Relaxed crystal structures

SrSi2 (P6/mmm), relaxed in r2SCAN:
{"group": "P6/mmm", "cell": {"a": 4.102, "c": 4.685}, "sites": [["Sr", "1a", 0, 0, 0], ["Si", "2d", "1/3", "2/3", 0.5]]}

EuSi2 (P6/mmm), relaxed in r2SCAN:
{"group": "P6/mmm", "cell": {"a": 4.057, "c": 4.292}, "sites": [["Eu", "1a", 0, 0, 0], ["Si", "2d", "1/3", "2/3", 0.5]]}

CeSi2 (P6/mmm), relaxed in r2SCAN:
{"group": "P6/mmm", "cell": {"a": 4.05, "c": 4.154}, "sites": [["Ce", "1a", 0, 0, 0], ["Si", "2d", "1/3", "2/3", 0.5]]}

LaSi2 (P6/mmm), relaxed in r2SCAN:
{"group": "P6/mmm", "cell": {"a": 4.118, "c": 4.433}, "sites": [["La", "1a", 0, 0, 0], ["Si", "2d", "1/3", "2/3", 0.5]]}

YbGe2 (P6/mmm), relaxed in r2SCAN:
{"group": "P6/mmm", "cell": {"a": 4.32, "c": 3.998}, "sites": [["Yb", "1a", 0, 0, 0], ["Ge", "2d", "1/3", "2/3", 0.5]]}
